Relaxed surfaces of Ag2HgGeTeS3 (Cm)

Miller indices refer to the conventional cell with roughly a = 8.5 Å, b = 8.3 Å, c = 7.2 Å, beta = 125.4°. A slab's termination, or an adsorbate's site, needn't be the most stable one. Unless it was free, the lattice is the bulk crystal's, which may come from another functional.

A (010) slab (6 Ag, 3 Ge, 3 Hg, 9 S and 3 Te atoms), relaxed in r2SCAN+rVV10 with the first 12 atoms held:
24
Lattice="7.1387 0 0 -2.4864 6.8721 0 0 0 25.9272" pbc="T T F"
Ag 2.241 3.302 10.576
S 4.588 4.309 10.771
S 2.261 0.873 11.178
Ag 4.567 6.738 11.374
Ge 3.484 0.275 12.964
S 5.546 1.092 12.964
Hg -1.224 3.699 12.964
Te 1.363 4.582 12.964
Ag 4.567 6.738 14.554
S 2.261 0.873 14.749
S 4.588 4.309 15.156
Ag 2.241 3.302 15.352
S 4.838 4.506 7.087
Ag 2.632 4.235 7.795
Te 6.338 1.178 8.676
Ge 5.736 3.734 8.888
S 0.685 4.613 9.06
Hg 4.015 0.184 9.477
Hg 4.015 0.184 16.45
S 0.685 4.613 16.867
Ge 5.736 3.734 17.039
Te 6.338 1.178 17.251
Ag 2.632 4.235 18.132
S 4.838 4.506 18.841

A (010) slab with CO added as an adsorbate (6 Ag, 1 C, 3 Ge, 3 Hg, 1 O, 9 S and 3 Te atoms), relaxed in r2SCAN+rVV10 with the first 14 atoms held:
26
Lattice="7.1387 0 0 -2.4864 6.8721 0 0 0 25.9272" pbc="T T F"
S 4.838 4.506 5.837
Ag 2.632 4.235 6.545
Te 6.338 1.178 7.426
Ge 5.736 3.734 7.638
S 0.685 4.613 7.81
Hg 4.015 0.184 8.227
Ag 2.241 3.302 9.326
S 4.588 4.309 9.521
S 2.261 0.873 9.928
Ag 4.567 6.738 10.124
Ge 3.484 0.275 11.714
S 5.546 1.092 11.714
Hg -1.224 3.699 11.714
Te 1.363 4.582 11.714
S 2.255 0.94 13.488
Ag 6.876 0.056 13.695
S 4.648 4.374 13.829
Ag 2.234 3.468 14.124
Hg 3.916 0.061 15.208
Ge 5.71 3.817 15.747
S 0.746 4.556 15.901
Te 6.155 1.234 16.146
Ag 2.609 3.229 17.053
S 4.525 4.732 17.31
C 2.268 1.394 17.946
O 2.194 0.481 18.604

A (010) slab (6 Ag, 3 Ge, 3 Hg, 9 S and 3 Te atoms), relaxed in r2SCAN+rVV10 with the first 14 atoms held:
24
Lattice="7.1387 0 0 -2.4864 6.8721 0 0 0 25.9272" pbc="T T F"
S 4.838 4.506 5.837
Ag 2.632 4.235 6.545
Te 6.338 1.178 7.426
Ge 5.736 3.734 7.638
S 0.685 4.613 7.81
Hg 4.015 0.184 8.227
Ag 2.241 3.302 9.326
S 4.588 4.309 9.521
S 2.261 0.873 9.928
Ag 4.567 6.738 10.124
Ge 3.484 0.275 11.714
S 5.546 1.092 11.714
Hg -1.224 3.699 11.714
Te 1.363 4.582 11.714
S 2.206 0.935 13.454
Ag 6.806 0.06 13.751
S 4.702 4.393 13.922
Ag 2.373 3.382 14.073
Hg 3.934 0.352 15.175
S 0.775 4.675 15.591
Ge -1.325 3.863 15.83
Te 6.215 1.275 16.213
Ag 2.728 4.41 16.871
S 4.926 4.742 17.593

A (110) slab (16 Ag, 8 Ge, 8 Hg, 24 S and 8 Te atoms), relaxed in r2SCAN+rVV10 with the first 24 atoms held:
64
Lattice="7.1387 0 0 -2.4864 10.5132 0 0 0 35.2028" pbc="T T F"
S 4.588 1.157 14.295
S -0.225 6.414 14.295
Ge 0.998 4.672 15.01
Ge 3.324 9.928 15.01
S 3.06 5.206 15.628
S -1.753 10.462 15.628
Ag 4.567 3.201 15.74
Ag -0.245 8.458 15.74
S -0.225 3.711 16.63
S 2.101 8.968 16.63
Hg 1.102 1.653 17.601
Hg 3.428 6.91 17.601
Te 3.689 2.23 18.269
Te -1.123 7.487 18.269
Ag -0.245 4.843 18.862
Ag 2.081 10.1 18.862
S 6.914 0.393 19.496
S 2.101 5.649 19.496
Ge 3.324 3.907 20.211
Ge -1.489 9.164 20.211
S 5.386 4.441 20.829
S 0.573 9.698 20.829
Ag -0.245 2.437 20.941
Ag 2.081 7.693 20.941
Te 5.924 4.349 7.517
Te 1.312 9.438 7.453
Hg -0.908 8.253 8.208
S 2.511 2.138 8.774
Ag 0.071 2.358 8.822
Ag 1.95 7.219 8.89
S 4.437 7.27 9.439
Ge 3.559 0.44 9.66
Ge 5.68 5.347 9.785
S 5.692 0.872 10.205
Ag 2.148 3.847 10.507
S 0.65 5.898 10.494
Ag 4.711 9.533 10.833
S 0.015 9.814 11.3
S 4.524 4.403 11.452
Hg 5.903 2.347 12.363
Hg 1.174 7.562 12.378
Te 1.344 2.973 13.076
Te 3.719 8.257 13.088
Ag 2.24 0.308 13.621
Ag 4.582 5.571 13.65
S 2.095 3.005 21.864
S 4.403 8.286 21.867
Hg 3.409 0.953 22.732
Hg -1.435 6.216 22.73
Te 1.157 6.699 23.448
Te 6.021 1.377 23.468
Ag 1.903 4.117 24.179
Ag 4.477 9.296 24.251
S 4.404 4.84 24.598
S -0.266 10.13 24.658
Ge 5.717 3.161 25.337
Ge 0.754 8.258 25.49
Ag 2.116 1.757 25.892
Ag 5.151 6.609 26.023
S 2.973 8.479 26.145
S 0.533 3.612 26.22
Hg 5.081 0.193 26.776
S 4.404 2.413 27.058
S -0.32 7.744 27.272

A (111) slab (12 Ag, 6 Ge, 6 Hg, 18 S and 6 Te atoms), relaxed in r2SCAN+rVV10 with the first 16 atoms held:
48
Lattice="5.7483 0 0 2.6173 10.364 0 0 0 33.0527" pbc="T T F"
S 2.609 9.269 13.752
Ge 3.932 7.515 14.054
S 2.834 5.579 14.351
Ag 4.52 3.687 14.716
Te 2.458 1.77 15.143
Hg 6.65 9.954 15.635
S 5.305 7.697 15.822
Ag 6.721 5.573 16.025
S 5.498 3.623 17.027
Ge 1.072 1.868 17.33
S 8.34 10.297 17.627
Ag 4.278 8.405 17.992
Te 2.216 6.487 18.419
Hg 3.79 4.308 18.911
S 2.445 2.05 19.097
Ag 6.479 10.29 19.301
S 5.418 9.823 7.303
S 5.84 6.24 7.394
Ge 6.423 8.158 8.18
Te 5.283 2.31 8.467
Ag 6.875 4.495 8.804
Hg 1.57 0.642 9.132
S 2.473 8.338 9.369
Ag 4.47 6.555 9.477
S 2.986 4.658 10.379
Ge 4.191 2.812 10.763
S 3.039 0.947 11.248
Ag 7.497 9.545 11.397
Te 5.398 7.542 11.899
Hg 7.043 5.373 12.25
S 5.583 3.138 12.48
Ag 1.065 0.964 12.846
S 5.283 8.325 20.294
Ge 6.597 6.552 20.612
S 5.381 4.705 20.97
Ag 1.279 2.783 21.182
Te 5.108 0.807 21.692
Hg 3.526 8.96 22.165
S 2.236 6.712 22.377
Ag 4.138 4.972 23.199
S 2.537 2.811 23.368
Ge 3.706 0.933 23.884
Ag 6.251 6.887 24.097
S 5.236 9.322 24.147
Hg 6.458 3.551 24.853
Ag 3.392 10.286 25.243
S 4.728 1.319 25.781
Te 4.864 5.431 25.829

A (021) slab (8 Ag, 4 Ge, 4 Hg, 12 S and 4 Te atoms), relaxed in r2SCAN+rVV10 with the first 11 atoms held:
32
Lattice="7.1269 0 0 -0.1716 8.297 0 0 0 27.5067" pbc="T T F"
Ag 6.075 8.12 12.531
Ge 2.22 2.227 12.734
Hg 2.211 6.426 12.786
Ag 5.715 3.963 13.193
S 3.219 4.081 13.432
S 0.11 1.993 13.463
Te 3.704 0.338 13.706
S 6.923 6.137 13.801
Ag 3.94 3.926 15.832
Ge -0.086 6.33 16.035
Hg 0.076 2.232 16.087
S 4.057 6.561 7.04
Ge 4.28 6.555 9.07
Ag 1.277 4.211 9.889
Hg 4.781 2.287 10.048
Ag 0.752 8.229 10.011
S 5.476 8.287 10.056
S 2.318 6.389 10.213
Te 5.789 4.726 10.346
S 2.173 2.054 10.503
Ag 3.424 8.085 16.465
S 4.927 6.097 16.744
S 0.928 8.178 16.758
S 4.76 1.94 17.149
Te 1.391 4.461 17.067
Ag 0.929 0.396 19.166
Hg 5.264 6.053 19.293
Ge 4.579 2.051 19.385
Ag 0.761 3.409 19.532
S 2.558 1.911 20.249
S 5.596 3.807 20.359
Te 5.801 0.07 20.654

A (11-2) slab (8 Ag, 4 Ge, 4 Hg, 12 S and 4 Te atoms), relaxed in r2SCAN+rVV10 with the first 12 atoms held:
32
Lattice="5.7483 0 0 -2.4045 10.5322 0 0 0 27.2863" pbc="T T F"
Hg 1.386 2.685 11.429
S 3.093 4.689 11.467
Ag 2.115 6.822 12.359
S 3.142 9.102 12.478
Ge 4.174 0.284 12.944
Te -0.189 2.36 13.639
Ag 4.316 4.922 13.647
S 0.429 6.482 14.255
Hg -1.261 8.464 14.652
S 0.447 10.468 14.69
Ag 1.873 2.069 15.582
S 2.9 4.348 15.702
S 3.439 5.497 7.792
S 3.353 9.608 7.896
Ag 1.632 4.083 8.273
Hg 1.996 7.834 8.743
Ag 4.561 0.574 9.334
S -0.188 3.025 9.329
Ge 4.434 4.96 9.671
Ag -1.338 9.474 10.158
Te 0.043 7.045 10.453
S 2.896 0.588 11.114
Ge 1.514 6.039 16.153
Te 2.883 8.153 16.843
Ag 3.77 0.004 17.075
S 0.057 1.665 17.423
Hg 4.262 4.187 17.93
S 0.466 5.731 18.08
Ag -0.487 8.014 18.169
Ge 1.77 1.399 18.703
S 0.223 10.043 19.294
Te 2.836 3.243 20.035
